Relaxed structures: P-3m1 PdTe2(0001) on Cmc21 HfGeTe4(010)

6 cells of PdTe2(0001) on 2 of HfGeTe4(010), with [11-20] along [100]; the film is strained by +4.7% and −1.9% in the plane and −1.4% along its normal. The learned potential PET-MAD placed the film on the substrate, for up to three pairs of terminations. DFT then relaxed up to 6 Å on each side of the interface, with the rest of the substrate held and the rest of the film rigid, and the same atoms of each slab alone.

The interface (12 Ge, 12 Hf, 18 Pd and 84 Te atoms), relaxed in r2SCAN+rVV10:
126
Lattice="3.9803 0 0 0 22.0712 0 0 0 53.76" pbc="T T F"
Te 0.003 10.693 7.427
Te 0.003 21.728 7.427
Te 0.002 2.099 8.673
Te 0.002 13.134 8.673
Te 1.984 8.017 9.015
Te 1.984 19.053 9.015
Hf 1.988 0.031 9.554
Hf 1.988 11.067 9.554
Te 1.99 4.679 10.68
Te 1.99 15.715 10.68
Ge 3.978 7.636 10.779
Ge 3.978 18.672 10.779
Ge 1.988 2.111 11.457
Ge 1.988 13.147 11.457
Te 3.98 10.209 11.562
Te 3.98 21.245 11.562
Hf 0 5.528 12.682
Hf 0 16.563 12.682
Te 0 2.525 13.205
Te 0 13.56 13.205
Te 1.99 7.589 13.513
Te 1.99 18.624 13.513
Te 1.99 5.193 14.847
Te 1.99 16.229 14.847
Te 1.99 10.711 15.464
Te 1.99 21.746 15.464
Te 1.99 2.071 16.799
Te 1.99 13.106 16.799
Te 0 8.043 17.107
Te 0 19.078 17.107
Hf 0 0.01 17.63
Hf 0 11.045 17.63
Te 0 4.68 18.779
Te 0 15.716 18.779
Ge 1.99 7.607 18.853
Ge 1.99 18.643 18.853
Ge 0 2.09 19.556
Te 1.99 10.198 19.63
Ge 0 13.125 19.556
Te 1.99 21.233 19.63
Hf 1.99 5.528 20.779
Hf 1.99 16.563 20.779
Te 1.99 2.525 21.302
Te 1.99 13.56 21.302
Te 0 7.589 21.61
Te 0 18.624 21.61
Te 0 5.193 22.945
Te 0 16.229 22.945
Te 0 10.711 23.562
Te 0 21.746 23.562
Te 0 2.071 24.896
Te 0 13.106 24.896
Te 1.99 8.043 25.204
Te 1.99 19.078 25.204
Hf 1.985 0.005 25.73
Hf 1.995 11.04 25.729
Te 1.899 4.661 26.843
Te 2.077 15.695 26.839
Ge 3.971 7.625 26.955
Ge 0.009 18.661 26.955
Ge 1.927 2.088 27.663
Te 0.004 10.202 27.733
Ge 2.05 13.123 27.663
Te 3.976 21.236 27.734
Hf 3.882 5.521 28.835
Hf 0.095 16.553 28.832
Te 3.909 2.489 29.428
Te 0.067 13.521 29.428
Te 1.951 7.586 29.679
Te 2.027 18.618 29.677
Te 1.802 5.129 30.974
Te 2.176 16.16 30.97
Te 1.034 3.079 33.502
Te 1.023 10.432 33.515
Te 2.959 14.114 33.503
Te 2.971 21.468 33.515
Te 3.086 6.847 33.601
Te 0.906 17.882 33.604
Pd 0.986 0.676 34.846
Pd 3.021 4.386 34.839
Pd 3.008 11.711 34.846
Pd 0.973 15.42 34.841
Pd 1.085 8.078 34.929
Pd 2.908 19.114 34.931
Te 2.982 1.961 36.165
Te 1.036 5.642 36.2
Te 3.079 9.351 36.238
Te 1.013 12.995 36.166
Te 2.958 16.677 36.202
Te 0.916 20.387 36.238
Te 1 3.281 38.609
Te 2.99 6.96 38.609
Te 1 10.638 38.609
Te 2.99 14.317 38.609
Te 1 17.995 38.609
Te 2.99 21.674 38.609
Pd 1.001 0.88 39.949
Pd 2.991 4.558 39.949
Pd 1.001 8.237 39.949
Pd 2.991 11.915 39.949
Pd 1.001 15.594 39.949
Pd 2.991 19.273 39.949
Te 2.994 2.157 41.289
Te 1.004 5.835 41.289
Te 2.994 9.514 41.289
Te 1.004 13.193 41.289
Te 2.994 16.871 41.289
Te 1.004 20.55 41.289
Te 1.001 3.448 43.698
Te 2.991 7.127 43.698
Te 1.001 10.806 43.698
Te 2.991 14.484 43.698
Te 1.001 18.163 43.698
Te 2.991 21.841 43.698
Pd 1.002 1.047 45.017
Pd 2.992 4.726 45.017
Pd 1.002 8.404 45.017
Pd 2.992 12.083 45.017
Pd 1.002 15.761 45.017
Pd 2.992 19.44 45.017
Te 2.994 2.33 46.346
Te 1.004 6.009 46.346
Te 2.994 9.688 46.346
Te 1.004 13.366 46.346
Te 2.994 17.045 46.346
Te 1.004 20.723 46.346

The strained slab of P-3m1 PdTe2(0001) alone (18 Pd and 36 Te atoms), relaxed in r2SCAN+rVV10:
54
Lattice="3.9803 0 0 0 22.0712 0 0 0 25.92" pbc="T T F"
Te 1.001 3.095 6.562
Te 2.994 6.775 6.562
Te 1.006 10.453 6.565
Te 2.992 14.134 6.563
Te 1.002 17.812 6.562
Te 2.993 21.492 6.563
Pd 1.001 0.702 7.895
Pd 2.991 4.379 7.894
Pd 1.001 8.056 7.893
Pd 2.993 11.738 7.892
Pd 1 15.415 7.894
Pd 2.991 19.094 7.893
Te 2.991 1.975 9.213
Te 0.999 5.653 9.213
Te 2.991 9.333 9.211
Te 0.999 13.01 9.209
Te 2.99 16.69 9.212
Te 1.001 20.369 9.21
Te 0.999 3.291 11.621
Te 2.989 6.969 11.621
Te 0.999 10.648 11.621
Te 2.989 14.326 11.621
Te 0.999 18.005 11.621
Te 2.989 21.683 11.621
Pd 1 0.889 12.961
Pd 2.99 4.568 12.961
Pd 1 8.246 12.961
Pd 2.99 11.925 12.961
Pd 1 15.603 12.961
Pd 2.99 19.282 12.961
Te 2.993 2.166 14.301
Te 1.003 5.845 14.301
Te 2.993 9.523 14.301
Te 1.003 13.202 14.301
Te 2.993 16.88 14.301
Te 1.003 20.559 14.301
Te 1 3.458 16.71
Te 2.99 7.136 16.71
Te 1 10.815 16.71
Te 2.99 14.493 16.71
Te 1 18.172 16.71
Te 2.99 21.85 16.71
Pd 1.001 1.057 18.029
Pd 2.991 4.735 18.029
Pd 1.001 8.414 18.029
Pd 2.991 12.092 18.029
Pd 1.001 15.771 18.029
Pd 2.991 19.449 18.029
Te 2.993 2.34 19.358
Te 1.003 6.018 19.358
Te 2.993 9.697 19.358
Te 1.003 13.375 19.358
Te 2.993 17.054 19.358
Te 1.003 20.733 19.358
